Relaxed structures from a DFT study of the aqueous equilibrium [Si(C6H6O7)(OH)2(H2O)] ⇌ [Si(C6H6O7)(OH)3]⁻ + H⁺; ligand, in any protonation state: citrate

They can include metastable forms and fragments. Learned potentials proposed many of the starting structures.

A dissolved species (6 C, 10 H, 10 O and 1 Si atoms, singlet), relaxed in B3LYP-D4 in a continuum of water:
27
pbc="F F F"
Si -1.905 0.436 -0.812
O -0.42 0.649 -0.141
C 0.64 -0.192 0.269
C 1.197 -1.006 -0.924
C 1.452 -0.128 -2.127
O 0.627 0.09 -2.997
O 2.667 0.416 -2.131
C 0.181 -1.159 1.387
C -0.587 -0.432 2.467
O 0.198 0.08 3.413
O -1.798 -0.296 2.466
C 1.747 0.747 0.821
O 2.8 0.326 1.248
O 1.463 2.038 0.795
H 0.45 -1.757 -1.204
H 2.12 -1.508 -0.612
H -0.484 -1.908 0.942
H 1.062 -1.658 1.81
O -3.044 1.121 0.13
O -2.075 -1.177 -0.987
O -2.009 1.266 -2.21
H 2.77 1.004 -2.904
H -0.34 0.574 4.062
H 0.566 2.149 0.411
H -3.06 0.805 1.049
H -2.896 -1.535 -1.357
H -1.321 1.053 -2.864

A dissolved species (6 C, 8 H, 9 O and 1 Si atoms, singlet), relaxed in B3LYP-D4 in a continuum of water:
24
pbc="F F F"
Si -1.09 -0.093 1.801
O 0.353 0.079 1.035
C 0.247 0.022 -0.395
C 0.759 1.331 -1.004
C 0.041 2.562 -0.515
O -0.989 2.554 0.136
O 0.65 3.684 -0.891
C 1.092 -1.139 -0.928
C 0.723 -2.484 -0.357
O 1.621 -3.421 -0.649
O -0.286 -2.711 0.288
C -1.258 -0.191 -0.718
O -2.007 -0.256 0.387
O -1.709 -0.288 -1.834
H 1.832 1.435 -0.785
H 0.663 1.296 -2.101
H 2.153 -0.941 -0.717
H 0.995 -1.201 -2.024
O -1.56 1.158 2.702
O -1.221 -1.374 2.772
H 0.143 4.459 -0.578
H 1.337 -4.281 -0.284
H -0.96 -2.228 2.387
H -1.53 2.029 2.271

A dissolved species (6 C, 10 H, 10 O and 1 Si atoms, singlet), relaxed in B3LYP-D4 in a continuum of water:
27
pbc="F F F"
Si -1.786 1.68 1.072
O -0.505 1.123 0.207
C -0.124 -0.013 -0.524
C 1.35 0.283 -0.911
C 2.182 -0.825 -1.511
O 1.732 -1.692 -2.253
O 3.478 -0.826 -1.258
C -0.302 -1.312 0.318
C 0.429 -1.258 1.638
O 1.681 -1.691 1.567
O -0.069 -0.854 2.678
C -1.06 -0.166 -1.762
O -2.123 0.426 -1.831
O -0.693 -0.996 -2.71
H 1.847 0.666 -0.01
H 1.358 1.107 -1.646
H -1.37 -1.45 0.526
H 0.054 -2.174 -0.259
O -2.367 0.536 2.075
O -1.245 2.918 1.989
O -2.974 2.218 0.092
H 3.744 -0.118 -0.644
H 2.115 -1.615 2.439
H 0.235 -1.379 -2.574
H -1.681 -0.034 2.49
H -0.919 3.72 1.555
H -2.986 1.724 -0.753

A dissolved species (6 C, 10 H, 10 O and 1 Si atoms, singlet), relaxed in B3LYP-D4 in a continuum of water:
27
pbc="F F F"
Si -1.698 1.735 0.916
O -0.329 1.044 0.347
C 0.012 -0.076 -0.43
C 1.459 0.217 -0.904
C 2.239 -0.905 -1.533
O 1.748 -1.798 -2.218
O 3.538 -0.82 -1.313
C -0.125 -1.364 0.429
C 0.748 -1.308 1.659
O 0.082 -0.959 2.76
O 1.942 -1.547 1.655
C -0.983 -0.199 -1.617
O -1.997 0.474 -1.65
O -0.719 -1.077 -2.559
H 2.022 0.602 -0.046
H 1.425 1.03 -1.649
H -1.177 -1.477 0.719
H 0.175 -2.241 -0.159
O -2.73 0.547 1.347
O -1.294 2.551 2.275
O -2.33 2.851 -0.1
H 4.011 -1.534 -1.786
H 0.694 -0.926 3.521
H 0.195 -1.492 -2.469
H -3.633 0.783 1.608
H -0.78 3.368 2.197
H -2.495 2.523 -1

A dissolved species (6 C, 10 H, 10 O and 1 Si atoms, singlet), relaxed in B3LYP-D4 in a continuum of water:
27
pbc="F F F"
Si -1.075 1.238 1.056
O -0.418 0.423 -0.256
C 0.23 -0.827 -0.003
C 1.634 -0.818 -0.608
C 2.53 0.253 -0.042
O 3.53 0.571 -0.864
O 2.388 0.76 1.055
C -0.624 -1.967 -0.598
C -0.978 -1.823 -2.069
O -1.261 -0.601 -2.512
O -1.058 -2.778 -2.82
C 0.248 -0.992 1.53
O -0.435 -0.045 2.124
O 0.788 -1.921 2.103
H 2.121 -1.786 -0.408
H 1.576 -0.71 -1.701
H -0.118 -2.929 -0.457
H -1.586 -2.011 -0.06
O -0.246 2.484 1.735
O -1.731 2.451 -0.274
O -2.653 1.044 1.475
H 4.114 1.226 -0.436
H -1.107 0.062 -1.79
H 0.372 2.244 2.441
H -2.342 3.146 0.03
H -1.072 2.883 -0.846
H -2.826 0.421 2.196

A dissolved species (6 C, 10 H, 10 O and 1 Si atoms, singlet), relaxed in B3LYP-D4 in a continuum of water:
27
pbc="F F F"
Si 1.575 1.345 0.135
O 0.792 -0.061 -0.209
C -0.535 -0.547 -0.095
C -1.127 -0.311 1.3
C -0.321 -0.921 2.419
O 0.467 -1.838 2.281
O -0.59 -0.362 3.598
C -1.451 0.134 -1.142
C -0.856 0.069 -2.529
O -0.816 -0.937 -3.209
O -0.352 1.24 -2.937
C -0.463 -2.067 -0.393
O -1.431 -2.792 -0.293
O 0.711 -2.518 -0.799
H -2.134 -0.758 1.343
H -1.264 0.765 1.478
H -1.612 1.177 -0.843
H -2.419 -0.384 -1.155
O 0.945 2.579 -0.716
O 3.126 1.12 -0.296
O 1.528 1.702 1.723
H -0.082 -0.812 4.301
H 0.045 1.146 -3.825
H 1.349 -1.772 -0.784
H 0.565 2.378 -1.591
H 3.642 0.403 0.103
H 0.71 2.022 2.133

A dissolved species with 12 outer waters (6 C, 32 H, 21 O and 1 Si atoms, singlet), relaxed in B3LYP-D4 in a continuum of water:
60
pbc="F F F"
Si -0.514 -0.086 -0.122
O 1.013 -0.052 -0.767
C 1.08 -0.441 -2.151
C 1.689 0.686 -2.989
C 0.905 1.972 -2.902
O -0.288 2.002 -2.641
O 1.621 3.057 -3.146
C 1.962 -1.697 -2.284
C 1.447 -2.837 -1.437
O 2.163 -3.094 -0.366
O 0.423 -3.449 -1.723
C -0.384 -0.736 -2.583
O -1.238 -0.635 -1.556
O -0.722 -1.046 -3.699
H 2.727 0.853 -2.673
H 1.717 0.378 -4.046
H 2.983 -1.428 -1.987
H 1.962 -2.015 -3.336
O -1.022 1.355 0.368
O -0.756 -1.127 1.066
H 1.093 3.897 -2.898
H 1.707 -3.799 0.22
H -1.038 -2.105 0.98
H -0.54 2.22 0.149
O 0.919 -4.782 1.16
H 1.222 -4.722 2.079
H 0.001 -4.404 1.16
O 0.323 5.073 -2.169
H 0.871 5.865 -2.058
H 0.279 4.648 -1.273
O -1.087 -0.341 3.737
H -1.436 0.565 3.589
H -0.925 -0.666 2.825
O -2.992 -1.983 4.766
H -3.793 -1.456 4.91
H -2.323 -1.344 4.4
O 2.614 2.162 0.219
H 3.232 2.479 -0.48
H 2.231 1.337 -0.136
O -1.98 2.168 2.829
H -1.773 1.843 1.923
H -2.94 2.304 2.843
O -2.362 -3.796 -1.613
H -1.432 -3.668 -1.885
H -2.594 -4.685 -1.922
O 0.301 3.58 0.103
H 1.205 3.17 0.167
H 0.114 3.974 0.992
O -3.343 -3.958 2.921
H -3.263 -3.227 3.588
H -4.249 -3.892 2.581
O -1.509 -3.573 0.979
H -1.928 -3.738 0.098
H -2.208 -3.722 1.67
O 4.183 3.099 -1.88
H 4.496 4.007 -1.752
H 3.396 3.181 -2.454
O -0.461 4.476 2.578
H 0.242 4.465 3.246
H -1.021 3.689 2.783

A dissolved species with 12 outer waters (6 C, 34 H, 22 O and 1 Si atoms, singlet), relaxed in B3LYP-D4 in a continuum of water:
63
pbc="F F F"
Si -1.089 0.276 1.121
O -0.545 -0.687 -0.14
C -0.292 -2.062 0.096
C 1.108 -2.44 -0.41
C 2.153 -1.456 0.06
O 2.832 -0.896 -0.919
O 2.35 -1.198 1.242
C -1.397 -2.907 -0.593
C -1.59 -2.463 -2.029
O -2.579 -1.644 -2.305
O -0.835 -2.828 -2.928
C -0.431 -2.267 1.616
O -0.889 -1.207 2.2
O -0.174 -3.32 2.193
H 1.365 -3.438 -0.026
H 1.106 -2.48 -1.504
H -1.102 -3.964 -0.586
H -2.337 -2.796 -0.036
O -0.014 1.151 2.02
O -1.324 1.6 -0.085
O -2.702 0.397 1.504
H 3.428 -0.104 -0.606
H -3.163 -1.37 -1.518
H 0.451 0.661 2.749
H -1.949 2.336 0.193
H -0.54 1.969 -0.641
H -3.005 -0.128 2.287
O 0.665 2.496 -1.399
H 0.982 1.764 -1.993
H 1.302 2.532 -0.644
O -3.129 3.203 0.926
H -3.496 2.412 1.362
H -3.825 3.503 0.319
O -4.193 -0.852 -0.441
H -4.819 -0.236 -0.851
H -3.725 -0.33 0.255
O 2.085 2.515 0.936
H 2.18 3.372 1.378
H 1.336 2.052 1.39
O -0.122 -0.8 -4.702
H -0.459 -1.547 -4.157
H -0.908 -0.272 -4.91
O 1.595 0.524 -3.016
H 1.911 -0.156 -2.39
H 0.973 0.066 -3.634
O 3.849 2.211 -2.907
H 3.117 1.594 -3.126
H 3.399 3.083 -2.856
O 4.147 1.208 -0.351
H 3.484 1.702 0.186
H 4.112 1.636 -1.245
O 2.175 4.478 -2.74
H 1.524 3.911 -2.272
H 2.416 5.162 -2.097
O 0.323 -2.504 4.859
H -0.518 -2.322 5.307
H 0.066 -2.889 3.992
O 1.541 -0.206 3.784
H 1.962 -0.62 3.008
H 1.086 -0.957 4.231
O -3.341 -1.105 3.69
H -2.501 -1.589 3.604
H -4.029 -1.773 3.548

A dissolved species (6 C, 9 H, 10 O and 1 Si atoms, charge -1, singlet), relaxed in B3LYP-D4 in a continuum of water:
26
pbc="F F F"
Si -1.158 1.11 -1.196
O -0.097 0.654 0.064
C 0.625 -0.568 0.001
C 2.134 -0.267 -0.11
C 2.684 0.69 0.933
O 3.814 0.591 1.383
O 1.899 1.693 1.308
C 0.327 -1.412 1.256
C -1.152 -1.515 1.535
O -1.803 -2.238 0.621
O -1.713 -0.989 2.478
C 0.171 -1.262 -1.297
O -0.664 -0.537 -1.96
O 0.595 -2.361 -1.646
H 2.329 0.21 -1.087
H 2.714 -1.197 -0.072
H 0.745 -2.42 1.114
H 0.802 -0.951 2.13
O -0.594 1.805 -2.605
O -2.716 0.498 -1.16
O -1.485 2.624 -0.454
H 1.001 1.583 0.88
H -2.76 -2.236 0.813
H -0.649 2.772 -2.594
H -3.361 1.137 -0.825
H -1.69 2.588 0.491

A dissolved species (6 C, 7 H, 9 O and 1 Si atoms, charge -1, singlet), relaxed in B3LYP-D4 in a continuum of water:
23
pbc="F F F"
Si -1.474 1.555 0.787
O -0.459 1.194 -0.492
C 0.344 0.035 -0.286
C -0.585 -1.201 -0.256
C -1.729 -1.153 0.751
O -2.152 0.034 1.178
O -2.28 -2.171 1.13
C 1.363 -0.022 -1.432
C 2.214 -1.274 -1.578
O 2.848 -1.723 -0.51
O 2.354 -1.831 -2.658
C 0.954 0.217 1.12
O 0.209 0.929 1.863
O 2.023 -0.32 1.463
H -0.02 -2.124 -0.068
H -1.052 -1.295 -1.252
H 2.053 0.831 -1.325
H 0.811 0.108 -2.371
O -2.706 2.262 -0.089
O -1.544 2.693 1.97
H 2.609 -1.183 0.321
H -2.889 1.846 -0.944
H -0.892 2.596 2.679

A dissolved species (6 C, 7 H, 9 O and 1 Si atoms, charge -1, singlet), relaxed in B3LYP-D4 in a continuum of water:
23
pbc="F F F"
Si 0.664 -0.469 -2.063
O 1.125 -0.594 -0.459
C 0.228 0.047 0.44
C -1.106 -0.734 0.44
C -1.756 -0.953 -0.921
O -0.999 -0.872 -2.011
O -2.938 -1.235 -1.016
C 0.897 0.064 1.822
C 0.065 0.502 3.016
O -0.6 1.641 2.926
O 0.038 -0.146 4.052
C -0.021 1.438 -0.176
O 0.128 1.418 -1.439
O -0.366 2.425 0.498
H -1.852 -0.255 1.089
H -0.908 -1.738 0.853
H 1.776 0.728 1.774
H 1.255 -0.952 2.028
O 1.103 0.329 -3.439
O 1.364 -1.925 -2.492
H -0.518 2.049 1.997
H 0.856 1.264 -3.485
H 1.562 -2.032 -3.433

A dissolved species (6 C, 7 H, 9 O and 1 Si atoms, charge -1, singlet), relaxed in B3LYP-D4 in a continuum of water:
23
pbc="F F F"
Si -1.352 1.53 0.854
O -0.44 1.132 -0.514
C 0.384 -0.004 -0.286
C -0.527 -1.252 -0.207
C -1.684 -1.177 0.784
O -2.065 0.01 1.24
O -2.277 -2.186 1.129
C 1.403 -0.087 -1.43
C 2.273 -1.33 -1.531
O 2.904 -1.741 -0.444
O 2.432 -1.918 -2.591
C 0.996 0.243 1.104
O 0.249 1.011 1.804
O 2.052 -0.273 1.493
H 0.05 -2.157 0.028
H -0.981 -1.399 -1.201
H 2.082 0.779 -1.354
H 0.85 0.001 -2.373
O -2.597 2.25 -0.029
O -1.464 2.632 2.087
H 2.659 -1.184 0.368
H -2.748 1.866 -0.904
H -2.197 3.255 1.971

A dissolved species (6 C, 7 H, 9 O and 1 Si atoms, charge -1, singlet), relaxed in B3LYP-D4 in a continuum of water:
23
pbc="F F F"
Si 1.451 1.349 -1.372
O 0.047 1.232 -0.549
C -0.284 0.116 0.287
C -0.033 -1.192 -0.497
C 1.363 -1.353 -1.063
O 1.962 -0.243 -1.53
O 1.926 -2.423 -1.152
C -1.779 0.3 0.611
C -2.548 -0.86 1.228
O -3.639 -1.205 0.788
O -2.026 -1.453 2.279
C 0.648 0.138 1.539
O 1.773 0.656 1.401
O 0.222 -0.418 2.596
H -0.25 -2.07 0.123
H -0.721 -1.209 -1.36
H -2.285 0.556 -0.328
H -1.883 1.16 1.293
O 2.62 2.27 -0.732
O 1.217 2.002 -2.837
H 2.778 2.056 0.205
H -1.089 -1.048 2.488
H 0.53 1.641 -3.417

A dissolved species (6 C, 9 H, 10 O and 1 Si atoms, charge -1, singlet), relaxed in B3LYP-D4 in a continuum of water:
26
pbc="F F F"
Si 0.635 1.633 -0.488
O 0.583 -0.058 -0.549
C -0.022 -0.867 0.428
C 0.175 -0.303 1.86
C 1.426 0.55 2.008
O 1.631 1.452 1.094
O 2.179 0.417 2.977
C -1.533 -0.999 0.11
C -1.824 -1.46 -1.308
O -2.261 -2.578 -1.547
O -1.613 -0.617 -2.306
C 0.656 -2.254 0.323
O 0.347 -3.201 1.018
O 1.601 -2.336 -0.598
H 0.181 -1.112 2.598
H -0.673 0.358 2.094
H -1.998 -1.704 0.808
H -1.985 -0.007 0.259
O -0.483 2.477 0.424
O 1.933 2.411 -1.166
O -0.301 1.629 -1.959
H 1.665 -1.448 -1.024
H -1.284 2.717 -0.065
H 2.676 2.555 -0.561
H -1.165 0.264 -2.082
H -0.547 2.479 -2.348

A dissolved species (6 C, 7 H, 9 O and 1 Si atoms, charge -1, singlet), relaxed in B3LYP-D4 in a continuum of water:
23
pbc="F F F"
Si 1.409 1.323 -1.356
O 0.002 1.203 -0.545
C -0.335 0.081 0.281
C -0.081 -1.222 -0.51
C 1.319 -1.38 -1.068
O 1.926 -0.267 -1.514
O 1.877 -2.452 -1.168
C -1.832 0.264 0.598
C -2.605 -0.899 1.203
O -3.694 -1.241 0.754
O -2.091 -1.498 2.254
C 0.59 0.093 1.539
O 1.716 0.611 1.41
O 0.157 -0.469 2.59
H -0.303 -2.104 0.103
H -0.764 -1.233 -1.378
H -2.332 0.527 -0.343
H -1.939 1.12 1.285
O 2.589 2.232 -0.715
O 1.063 1.925 -2.82
H 2.777 2.001 0.212
H -1.154 -1.096 2.472
H 1.706 2.481 -3.285

A dissolved species (6 C, 9 H, 10 O and 1 Si atoms, charge -1, singlet), relaxed in B3LYP-D4 in a continuum of water:
26
pbc="F F F"
Si 0.656 1.611 -0.515
O 0.581 -0.08 -0.549
C -0.034 -0.866 0.44
C 0.19 -0.286 1.862
C 1.461 0.543 1.983
O 1.665 1.438 1.06
O 2.228 0.401 2.938
C -1.55 -0.973 0.139
C -1.861 -1.448 -1.27
O -2.314 -2.564 -1.491
O -1.644 -0.62 -2.276
C 0.617 -2.267 0.347
O 0.291 -3.201 1.051
O 1.56 -2.376 -0.574
H 0.186 -1.085 2.612
H -0.644 0.394 2.097
H -2.022 -1.659 0.852
H -1.981 0.029 0.278
O -0.442 2.562 0.308
O 2.015 2.278 -1.194
O -0.341 1.615 -1.953
H 1.64 -1.494 -1.009
H -0.176 2.825 1.2
H 1.9 2.515 -2.126
H -1.186 0.263 -2.057
H -0.796 2.445 -2.153

A dissolved species (6 C, 9 H, 10 O and 1 Si atoms, charge -1, singlet), relaxed in B3LYP-D4 in a continuum of water:
26
pbc="F F F"
Si -0.549 -0.516 -1.839
O 0.498 -0.594 -0.521
C 0.243 0.152 0.652
C 1.538 0.856 1.078
C 2.133 1.707 -0.014
O 1.486 2.367 -0.806
O 3.468 1.694 -0.009
C -0.2 -0.779 1.816
C -1.674 -1.061 2.065
O -2.12 -1.036 3.204
O -2.493 -1.385 1.075
C -0.873 1.157 0.302
O -1.366 0.935 -0.867
O -1.258 2.019 1.091
H 2.27 0.108 1.411
H 1.336 1.522 1.933
H 0.181 -0.384 2.764
H 0.291 -1.751 1.645
O 0.263 -1.728 -2.714
O -0.498 0.511 -3.147
O -1.979 -1.356 -1.497
H -2.018 -2.241 -1.89
H -2.156 -1.403 0.128
H 3.805 2.299 -0.698
H 0.566 -2.472 -2.176
H -0.892 1.38 -2.987

A dissolved species (6 C, 9 H, 10 O and 1 Si atoms, charge -1, singlet), relaxed in B3LYP-D4 in a continuum of water:
26
pbc="F F F"
Si -0.529 -0.618 -1.77
O 0.556 -0.593 -0.486
C 0.268 0.147 0.682
C 1.519 0.938 1.085
C 2.034 1.837 -0.01
O 1.335 2.397 -0.834
O 3.359 1.995 0.036
C -0.1 -0.801 1.861
C -1.554 -1.137 2.155
O -1.975 -1.1 3.304
O -2.379 -1.522 1.194
C -0.915 1.074 0.338
O -1.422 0.791 -0.812
O -1.335 1.93 1.116
H 2.309 0.242 1.398
H 1.291 1.582 1.949
H 0.295 -0.391 2.797
H 0.422 -1.753 1.673
O 0.376 -1.82 -2.569
O -0.603 0.376 -3.107
O -1.887 -1.553 -1.382
H -2.057 -1.554 0.24
H -1.827 -2.463 -1.71
H 3.638 2.627 -0.655
H 0.25 -1.844 -3.527
H -1.067 1.214 -2.965

A dissolved species with 12 outer waters (6 C, 33 H, 22 O and 1 Si atoms, charge -1, singlet), relaxed in B3LYP-D4 in a continuum of water:
62
pbc="F F F"
Si -1.232 0.118 -0.664
O 0.277 -0.191 0.028
C 1.079 -1.252 -0.416
C 2.377 -0.696 -1.046
C 3.255 0.01 -0.038
O 4.232 -0.541 0.461
O 2.957 1.246 0.319
C 1.366 -2.203 0.775
C 0.056 -2.651 1.378
O -0.527 -3.619 0.7
O -0.458 -2.117 2.356
C 0.262 -1.972 -1.512
O -0.903 -1.45 -1.663
O 0.696 -2.932 -2.153
H 2.092 0.003 -1.846
H 2.956 -1.522 -1.475
H 1.943 -3.069 0.423
H 1.941 -1.661 1.535
O -1.359 0.912 -2.114
O -2.61 -0.659 -0.098
O -1.389 1.535 0.328
H 2.125 1.678 -0.062
H -1.55 -3.602 0.818
H -1.308 1.901 -2.129
H -3.148 -0.106 0.488
H -1.242 1.315 1.284
O 0.36 0.248 -4.17
H 0.659 1.11 -4.492
H -0.263 0.463 -3.436
O -2.848 5.095 -1.224
H -2.507 5.782 -0.632
H -3.193 4.383 -0.624
O -3.05 -3.296 0.606
H -3.263 -3.768 -0.24
H -2.956 -2.349 0.345
O 1.046 1.771 4.384
H 1.907 1.891 3.905
H 0.811 2.656 4.703
O -0.987 0.656 2.895
H -0.716 -0.271 2.743
H -0.242 1.063 3.398
O 5.227 0.008 3.017
H 4.958 -0.167 2.086
H 6.153 0.288 2.961
O 0.947 2.783 -0.318
H 0.096 2.393 0.018
H 1.139 3.53 0.271
O -1.329 -4.335 -3.392
H -0.954 -5.195 -3.633
H -0.583 -3.836 -2.977
O -3.532 -4.56 -1.773
H -3.7 -5.508 -1.661
H -2.722 -4.507 -2.342
O 3.388 2.094 3.033
H 4.073 1.409 3.211
H 3.184 1.941 2.09
O -0.868 3.566 -2.392
H -0.129 3.515 -1.753
H -1.533 4.165 -1.973
O -3.678 2.958 0.238
H -3.941 3.121 1.156
H -2.839 2.426 0.297
